Relaxed structures: P21/c LaTaO4(001) on Pnma LaGaO3(001)

1 cell of LaTaO4(001) on 1 of LaGaO3(001), with [010] along [100]; the film is strained by +2.0% and −1.3% in the plane and +0.5% along its normal. The learned potential PET-MAD placed the film on the substrate, for up to three pairs of terminations. DFT then relaxed up to 6 Å on each side of the interface, with the rest of the substrate held and the rest of the film rigid, and the same atoms of each slab alone.

The interface (14 Ga, 24 La, 82 O and 10 Ta atoms), relaxed in r2SCAN+rVV10:
130
Lattice="5.4908 0 0 0 7.7711 0 0 0 51.2" pbc="T T F"
O 4.547 0.043 6.615
O 4.545 3.844 6.615
O 2.488 5.83 7.224
La 0.047 1.947 7.535
La 5.476 5.832 7.538
Ga 2.943 3.956 7.62
Ga 2.944 7.705 7.62
O 2.627 1.942 7.679
O 1.28 4.029 8.772
O 1.281 7.627 8.775
O 3.949 4.169 9.222
O 3.951 7.482 9.22
O 5.372 1.943 9.948
Ga 0.012 0.014 10.334
La 2.821 1.944 10.302
Ga 0.012 3.873 10.335
La 2.604 5.829 10.317
O 0.125 5.828 10.676
O 1.51 0.305 11.574
O 1.51 3.58 11.574
O 4.265 0.287 11.861
O 4.265 3.599 11.861
O 2.795 5.828 12.712
Ga 2.745 0 13.094
La 0.122 1.943 13.066
Ga 2.745 3.886 13.094
La 5.369 5.828 13.122
O 2.696 1.943 13.476
O 1.226 4.173 14.327
O 1.226 7.484 14.327
O 3.972 4.173 14.616
O 3.972 7.484 14.616
O 5.441 1.943 15.468
Ga 0 0 15.849
Ga 0 3.886 15.849
La 2.624 5.828 15.821
La 2.867 1.943 15.878
O 0.05 5.828 16.231
O 1.519 0.287 17.082
O 1.519 3.599 17.082
O 4.265 0.287 17.371
O 4.265 3.599 17.371
O 2.795 5.828 18.223
Ga 2.745 0 18.604
La 0.122 1.943 18.576
Ga 2.745 3.886 18.604
La 5.369 5.828 18.633
O 2.696 1.943 18.986
O 1.157 7.5 19.744
O 1.257 4.16 19.868
O 3.95 7.489 20.145
O 3.991 4.186 20.16
O 5.391 1.989 21.02
La 2.92 2.009 21.319
La 2.617 5.831 21.345
Ga 0.011 3.949 21.426
Ga 5.483 7.723 21.366
O 0.122 5.826 21.812
O 1.649 0.299 22.274
O 1.524 3.577 22.624
O 4.314 0.296 22.915
O 4.295 3.666 23.089
O 2.994 5.851 23.793
Ga 2.648 7.749 23.796
La 0.087 1.914 24.114
Ga 2.684 3.85 24.061
O 2.783 1.832 24.535
La 5.336 5.767 24.799
O 1.087 7.599 24.839
O 1.554 4.151 25.517
O 5.381 1.832 26.417
O 3.718 5.755 26.676
La 2.145 0.767 26.819
O 1.083 6.332 27.187
Ta 2.216 4.762 27.381
O 3.151 3.024 27.591
Ta 4.937 2.341 28.245
O 0.476 3.973 28.159
O 3.755 0.639 28.503
O 0.857 1.096 28.757
La 4.946 6.435 28.928
O 2.787 5.189 29.256
O 4.552 2.683 30.176
La 2.448 1.348 30.517
O 0.965 6.667 30.763
O 3.591 7.08 31.027
Ta 2.399 5.481 31.218
O 1.407 3.811 31.324
O 4.13 4.728 31.954
Ta 5.144 3.067 32.078
O 0.846 1.449 32.272
O 3.716 1.855 32.516
La 5.177 7.193 32.802
O 1.842 5.905 33.158
O 0.03 3.422 33.975
La 2.184 2.132 34.326
O 3.645 7.471 34.614
O 1.027 0.107 34.857
Ta 2.217 6.258 35.038
O 3.231 4.597 35.181
O 0.491 5.516 35.798
Ta 4.965 3.856 35.919
O 3.775 2.235 36.113
O 0.904 2.647 36.358
La 4.932 0.212 36.645
O 2.78 6.69 37.001
O 4.587 4.209 37.817
La 2.436 2.924 38.167
O 0.975 0.489 38.456
O 3.594 0.894 38.696
Ta 2.403 7.046 38.879
O 1.386 5.388 39.023
O 4.178 6.302 39.601
Ta 5.138 4.613 39.661
O 0.814 3.005 39.931
O 3.69 3.503 40.208
La 5.215 0.899 40.494
O 1.88 7.489 40.806
O 0.157 5.029 41.594
La 2.209 3.597 42.082
O 3.633 1.341 42.275
O 0.949 1.633 42.55
O 3.266 6.194 42.836
Ta 2.249 0.065 42.9
Ta 5.061 5.33 43.331
O 0.424 7.055 43.634
O 3.839 3.832 43.736
O 0.834 4.188 44.076
La 4.866 1.819 44.224
O 2.802 0.637 44.582

The strained slab of P21/c LaTaO4(001) alone (10 La, 40 O and 10 Ta atoms), relaxed in r2SCAN+rVV10:
60
Lattice="5.4908 0 0 0 7.7711 0 0 0 32" pbc="T T F"
O 0.177 1.763 6.904
La 2.198 0.545 7.272
O 3.663 5.975 7.425
O 1.174 6.309 7.736
O 3.265 3.095 7.847
Ta 2.404 4.812 8.155
Ta 5.087 2.318 8.586
O 0.61 3.964 8.666
O 3.785 0.758 8.937
O 0.956 1.036 9.229
La 5.037 6.554 9.407
O 2.991 5.105 9.893
O 4.71 2.675 10.68
La 2.552 1.472 11.001
O 1.039 6.646 11.274
O 3.649 7.144 11.548
Ta 2.486 5.534 11.827
O 1.53 3.843 11.894
O 4.222 4.761 12.474
Ta 5.236 3.1 12.598
O 0.937 1.482 12.791
O 3.808 1.889 13.036
La 5.269 7.226 13.322
O 1.934 5.938 13.678
O 0.121 3.455 14.495
La 2.275 2.165 14.846
O 3.737 7.504 15.134
O 1.119 0.14 15.377
Ta 2.309 6.29 15.558
O 3.323 4.63 15.7
O 0.582 5.549 16.318
Ta 5.056 3.889 16.439
O 3.866 2.268 16.633
O 0.996 2.68 16.878
La 5.024 0.245 17.165
O 2.871 6.723 17.52
O 4.679 4.242 18.337
La 2.528 2.957 18.687
O 1.067 0.522 18.976
O 3.685 0.927 19.216
Ta 2.495 7.079 19.398
O 1.477 5.421 19.542
O 4.27 6.335 20.121
Ta 5.23 4.646 20.181
O 0.906 3.038 20.451
O 3.782 3.536 20.728
La 5.306 0.932 21.013
O 1.971 7.522 21.326
O 0.248 5.062 22.113
La 2.3 3.63 22.602
O 3.725 1.374 22.795
O 1.041 1.666 23.07
Ta 2.341 0.098 23.42
O 3.358 6.227 23.356
Ta 5.153 5.364 23.85
O 0.516 7.088 24.154
O 3.931 3.865 24.256
O 0.926 4.221 24.596
La 4.958 1.852 24.743
O 2.894 0.67 25.102

The interface (14 Ga, 24 La, 82 O and 10 Ta atoms), relaxed in r2SCAN+rVV10:
130
Lattice="5.4908 0 0 0 7.7711 0 0 0 51.2" pbc="T T F"
O 0.704 3.737 6.603
O 4.388 7.751 6.577
O 2.873 5.605 7.263
La 5.369 1.809 7.62
Ga 2.332 3.85 7.566
La 5.309 5.69 7.566
Ga 2.888 7.601 7.631
O 2.819 2.04 7.765
O 1.222 7.546 8.475
O 4.173 4.099 9.117
O 1.477 4.109 9.214
O 3.905 7.564 9.275
O 0.019 1.887 10.04
La 2.812 2.017 10.353
Ga 0.026 3.872 10.431
La 2.698 5.786 10.391
Ga 5.462 0.005 10.46
O 0.095 5.875 10.756
O 1.559 0.274 11.585
O 1.473 3.578 11.753
O 4.265 0.287 11.944
O 4.265 3.599 11.944
O 2.795 5.828 12.795
La 0.122 1.943 13.149
Ga 2.745 0 13.177
Ga 2.745 3.886 13.177
La 5.369 5.828 13.205
O 2.696 1.943 13.559
O 1.226 4.173 14.41
O 1.226 7.484 14.41
O 3.972 4.173 14.699
O 3.972 7.484 14.699
O 5.441 1.943 15.55
Ga 0 0 15.932
Ga 0 3.886 15.932
La 2.624 5.828 15.904
La 2.867 1.943 15.96
O 0.05 5.828 16.314
O 1.519 0.287 17.165
O 1.519 3.599 17.165
O 4.265 0.287 17.454
O 4.265 3.599 17.454
O 2.795 5.828 18.306
Ga 2.745 0 18.687
La 0.122 1.943 18.659
Ga 2.745 3.886 18.687
La 5.369 5.828 18.715
O 2.696 1.943 19.069
O 1.131 7.575 19.787
O 1.317 4.045 20.026
O 4.047 4.178 20.119
O 3.893 7.507 20.286
O 5.291 1.918 21.206
La 2.817 2.079 21.401
La 2.631 5.804 21.45
Ga -0.001 7.727 21.413
Ga 5.471 3.965 21.486
O 0.165 5.856 21.65
O 1.611 0.333 22.414
O 4.107 3.855 22.8
O 1.345 3.546 22.877
O 4.369 7.688 23.357
O 2.319 5.807 23.87
Ga 2.574 7.723 23.949
La 0.022 1.931 24.149
Ga 2.798 3.929 24.105
O 2.945 1.984 24.4
La 5.468 5.961 24.949
O 1.24 0.156 25.218
O 3.66 4.343 25.694
O 5.328 2.243 26.441
La 2.97 1.183 26.805
O 1.357 5.762 26.842
O 4.047 6.701 26.959
Ta 2.991 5.034 27.433
O 2.104 3.286 27.759
Ta 0.24 2.663 28.296
O 4.744 4.333 28.273
O 1.432 0.939 28.502
O 4.347 1.394 28.762
La 0.223 6.769 28.933
O 2.462 5.58 29.297
O 0.64 2.979 30.225
La 2.758 1.685 30.546
O 4.248 7.019 30.804
O 1.607 7.427 31.05
Ta 2.808 5.832 31.255
O 3.798 4.158 31.362
O 1.077 5.071 31.992
Ta 0.063 3.409 32.116
O 4.361 1.792 32.31
O 1.491 2.198 32.555
La 0.03 7.536 32.84
O 3.365 6.247 33.197
O 5.178 3.765 34.013
La 3.023 2.475 34.364
O 1.562 0.042 34.653
O 4.18 0.45 34.895
Ta 2.99 6.6 35.076
O 1.976 4.939 35.219
O 4.716 5.858 35.836
Ta 0.242 4.198 35.958
O 1.433 2.578 36.151
O 4.303 2.99 36.396
La 0.275 0.555 36.683
O 2.427 7.033 37.039
O 0.62 4.551 37.855
La 2.771 3.267 38.206
O 4.232 0.832 38.494
O 1.613 1.237 38.734
Ta 2.804 7.389 38.917
O 3.821 5.731 39.061
O 1.029 6.645 39.639
Ta 0.069 4.956 39.699
O 4.393 3.348 39.969
O 1.517 3.846 40.247
La 5.483 1.241 40.532
O 3.327 0.06 40.844
O 5.05 5.372 41.632
La 2.998 3.94 42.12
O 1.574 1.684 42.313
O 4.258 1.975 42.588
Ta 2.958 0.408 42.938
O 1.941 6.537 42.874
Ta 0.146 5.673 43.369
O 4.783 7.397 43.672
O 1.368 4.174 43.774
O 4.373 4.53 44.114
La 0.341 2.162 44.262
O 2.405 0.98 44.62
